Relaxed structures from a DFT study of the aqueous equilibrium [In(H2O)6]³⁺ + C6H4NO2⁻ ⇌ [In(C6H4NO2)(H2O)4]²⁺ + 2 H2O; ligand, in any protonation state: picolinate

They can include metastable forms and fragments. Learned potentials proposed many of the starting structures.

A dissolved species (6 C, 12 H, 1 In, 1 N and 6 O atoms, charge +2, singlet), relaxed in B3LYP-D4 in a continuum of water:
26
pbc="F F F"
In -0.639 -0.704 0.871
N 0.438 0.542 -0.607
C 1.711 0.952 -0.528
C 2.274 1.746 -1.526
C 1.487 2.11 -2.619
C 0.161 1.674 -2.688
C -0.338 0.885 -1.655
C -1.772 0.376 -1.65
O -2.127 -0.337 -0.634
O -2.516 0.657 -2.591
H 2.277 0.636 0.35
H 3.312 2.069 -1.437
H 1.902 2.731 -3.416
H -0.484 1.938 -3.525
O 1.026 -1.004 2.292
O -1.209 1.054 2.117
O -0.009 -2.637 -0.06
O -2.083 -1.827 2.099
H 1.352 -1.919 2.364
H 0.86 -0.699 3.202
H -0.51 1.723 2.225
H -1.526 0.847 3.014
H -0.027 -3.406 0.537
H 0.88 -2.626 -0.456
H -2.753 -2.325 1.597
H -1.687 -2.459 2.725

A dissolved species (6 C, 14 H, 1 In, 1 N and 7 O atoms, charge +2, singlet), relaxed in B3LYP-D4 in a continuum of water:
29
pbc="F F F"
In -0.429 1 0.172
N 0.426 -1.016 -0.233
C 0.982 -1.398 -1.392
C 1.484 -2.687 -1.563
C 1.401 -3.588 -0.5
C 0.82 -3.175 0.702
C 0.339 -1.872 0.804
C -0.306 -1.349 2.077
O -0.401 -2.099 3.056
O -0.718 -0.134 2.046
H 1.02 -0.656 -2.189
H 1.93 -2.969 -2.517
H 1.784 -4.605 -0.605
H 0.736 -3.848 1.555
O 1.05 1.898 1.686
O -1.164 1.029 -2.001
O -1.185 3.09 0.224
O -2.668 0.454 0.235
O 1.313 1.844 -1.097
H 1.317 2.822 1.546
H 0.744 1.839 2.607
H -2.001 1.496 -2.161
H -0.518 1.429 -2.607
H -2.121 3.19 -0.024
H -1.087 3.529 1.087
H -2.971 0.293 1.144
H -3.297 1.086 -0.152
H 2.193 1.58 -0.779
H 1.326 2.816 -1.122

A dissolved species (6 C, 14 H, 1 In, 1 N and 7 O atoms, charge +2, singlet), relaxed in B3LYP-D4 in a continuum of water:
29
pbc="F F F"
In -1.149 0.569 -2.125
N 0.314 -0.739 2.21
C 0.423 -1.163 3.477
C 1.685 -1.271 4.052
C 2.806 -0.935 3.291
C 2.649 -0.496 1.97
C 1.372 -0.404 1.44
C 1.073 0.05 0.03
O 2.017 0.371 -0.704
O -0.171 0.049 -0.26
H -0.506 -1.404 3.995
H 1.776 -1.616 5.082
H 3.805 -1.013 3.723
H 3.504 -0.227 1.351
O -2.13 1.026 -3.862
O -0.747 -1.598 -2.652
O 0.863 1.004 -2.996
O -1.233 2.656 -1.242
O -2.991 -0.073 -0.979
H -0.615 -0.659 1.779
H -3.088 0.969 -3.725
H -1.302 -1.931 -3.379
H -0.866 -2.226 -1.919
H 0.981 1.926 -3.28
H 1.493 0.852 -2.236
H -1.263 2.679 -0.27
H -1.987 3.192 -1.544
H -2.915 -0.003 -0.011
H -3.799 0.414 -1.218

A dissolved species (6 C, 16 H, 1 In, 1 N and 8 O atoms, charge +2, singlet), relaxed in B3LYP-D4 in a continuum of water:
32
pbc="F F F"
In -0.61 -0.745 0.149
N 0.768 1.018 -0.29
C 1.537 1.15 -1.381
C 2.352 2.265 -1.574
C 2.363 3.268 -0.606
C 1.559 3.123 0.527
C 0.771 1.981 0.652
C -0.125 1.764 1.856
O -0.805 0.68 1.854
O -0.156 2.617 2.752
H 1.504 0.345 -2.113
H 2.964 2.333 -2.475
H 2.989 4.154 -0.729
H 1.533 3.88 1.31
O 1.221 -1.874 -0.98
O -2.105 -1.659 1.907
O -0.91 -0.567 -2.201
O 0.779 -1.663 1.732
O -1.518 -2.724 -0.459
O -2.612 0.298 -0.268
H -2.171 -0.926 2.542
H -1.433 -3.43 0.205
H 0.419 -1.619 2.633
H 1.141 -2.841 -0.943
H -3.048 0.567 0.559
H -1.779 -0.852 -2.529
H -3.013 -1.813 1.602
H 1.007 -2.596 1.584
H -0.263 -1.122 -2.668
H -3.268 -0.237 -0.746
H -1.188 -3.096 -1.294
H 2.097 -1.68 -0.607

A dissolved species (6 C, 14 H, 1 In, 1 N and 7 O atoms, charge +2, singlet), relaxed in B3LYP-D4 in a continuum of water:
29
pbc="F F F"
In -0.433 0.995 0.177
N 0.429 -1.018 -0.233
C 0.985 -1.396 -1.393
C 1.495 -2.682 -1.566
C 1.419 -3.584 -0.504
C 0.837 -3.176 0.699
C 0.348 -1.876 0.802
C -0.299 -1.358 2.077
O -0.39 -2.11 3.055
O -0.717 -0.146 2.047
H 1.017 -0.653 -2.19
H 1.941 -2.96 -2.521
H 1.809 -4.598 -0.61
H 0.758 -3.85 1.551
O 1.029 1.908 1.697
O -1.175 1.01 -1.995
O -1.173 3.094 0.203
O -2.676 0.475 0.257
O 1.312 1.832 -1.09
H 1.296 2.831 1.548
H 0.714 1.861 2.616
H -2.017 1.468 -2.155
H -0.535 1.409 -2.609
H -2.086 3.207 -0.115
H -1.139 3.52 1.078
H -2.969 0.301 1.167
H -3.299 1.128 -0.106
H 2.192 1.564 -0.774
H 1.329 2.804 -1.113

A dissolved species with 12 outer waters (6 C, 36 H, 1 In, 1 N and 18 O atoms, charge +2, singlet), relaxed in B3LYP-D4 in a continuum of water:
62
pbc="F F F"
In -0.336 -0.003 -0.781
N 0.982 1.145 -2.192
C 2.309 1.284 -2.076
C 3.047 2 -3.018
C 2.377 2.577 -4.098
C 0.992 2.427 -4.204
C 0.32 1.699 -3.225
C -1.186 1.504 -3.263
O -1.695 0.801 -2.308
O -1.841 2.019 -4.173
H 2.779 0.811 -1.213
H 4.127 2.097 -2.899
H 2.928 3.143 -4.853
H 0.433 2.866 -5.03
O 1.298 -0.468 0.608
O -0.686 1.805 0.412
O -0.039 -1.869 -1.92
O -1.979 -1.061 0.173
H 1.849 -1.264 0.367
H 0.982 -0.593 1.544
H 0.146 2.353 0.521
H -1.008 1.604 1.336
H -0.006 -2.667 -1.317
H 0.841 -1.881 -2.39
H -2.67 -0.498 0.624
H -1.702 -1.76 0.828
O 2.457 -2.086 -2.89
H 2.772 -2.256 -1.973
H 2.89 -1.262 -3.161
O -1.637 1.173 2.818
H -1.631 1.955 3.412
H -2.554 1.01 2.506
O 2.662 -2.63 -0.18
H 3.363 -3.006 0.373
H 1.896 -3.259 -0.137
O 0.28 -3.892 -0.213
H 0.059 -4.825 -0.447
H -0.217 -3.665 0.606
O 1.468 2.514 3.485
H 0.604 2.829 3.832
H 1.376 1.548 3.449
O 0.22 -0.767 3.046
H 0.707 -0.732 3.883
H -0.473 -0.058 3.084
O -3.954 1.854 -1.056
H -3.18 1.491 -1.545
H -3.787 2.807 -0.996
O -1.082 -2.858 1.935
H -0.586 -2.214 2.501
H -1.712 -3.312 2.514
O -0.245 -6.474 -0.969
H -1.17 -6.636 -1.214
H -0.058 -7.132 -0.28
O 1.498 3.247 0.849
H 2.28 2.864 0.422
H 1.583 3.014 1.809
O -1.069 3.357 4.388
H -1.225 3.347 5.346
H -1.355 4.237 4.094
O -3.816 0.53 1.289
H -4.673 0.123 1.486
H -3.952 1.089 0.477

A dissolved species with 12 outer waters (6 C, 38 H, 1 In, 1 N and 19 O atoms, charge +2, singlet), relaxed in B3LYP-D4 in a continuum of water:
65
pbc="F F F"
In -0.336 -0.239 -0.113
N 0.059 -2.334 -1.036
C 0.205 -2.555 -2.348
C 0.46 -3.829 -2.855
C 0.557 -4.9 -1.965
C 0.4 -4.662 -0.598
C 0.156 -3.358 -0.172
C -0.005 -3.001 1.289
O -0.009 -3.914 2.14
O -0.127 -1.765 1.552
H 0.12 -1.694 -3.008
H 0.578 -3.968 -3.93
H 0.754 -5.91 -2.33
H 0.468 -5.465 0.134
O 0.972 0.695 1.444
O -1.617 -0.12 -1.983
O -0.822 2.059 -0.337
O -2.321 -0.278 0.888
O 1.426 0.179 -1.409
H 1.445 1.531 1.201
H 0.495 0.866 2.297
H -2.373 0.498 -1.858
H -1.094 0.292 -2.732
H -1.671 2.18 -0.826
H -0.969 2.5 0.541
H -2.286 -0.564 1.838
H -2.871 0.546 0.893
H 2.276 -0.201 -1.035
H 1.579 1.127 -1.605
O -0.499 1.181 3.653
H -1.172 0.455 3.727
H -0.1 1.283 4.529
O 1.711 -0.6 -4.829
H 2.41 -0.16 -5.339
H 2.16 -0.933 -4.036
O 4.623 1.178 1.067
H 3.922 1.86 0.94
H 5.43 1.57 0.701
O -0.25 1.121 -3.921
H 0.457 0.525 -4.267
H 0.232 1.792 -3.408
O -1.492 3.129 2.055
H -1.292 4.036 2.329
H -1.12 2.531 2.75
O 1.316 2.933 -1.732
H 1.269 3.697 -2.326
H 0.429 2.832 -1.309
O 2.466 2.85 0.742
H 2.374 3.677 1.238
H 2.162 3.044 -0.178
O 3.59 -0.892 -0.363
H 4.234 -1.189 -1.024
H 4.045 -0.17 0.144
O -2.322 -0.809 3.55
H -3.178 -0.673 3.984
H -1.964 -1.672 3.898
O -1.284 -3.139 4.412
H -0.748 -3.435 3.631
H -0.641 -2.999 5.124
O -3.306 1.99 -1.515
H -3.741 2.099 -0.638
H -3.705 2.633 -2.118
O -3.802 2.008 1.136
H -4.56 1.984 1.739
H -3.101 2.546 1.576
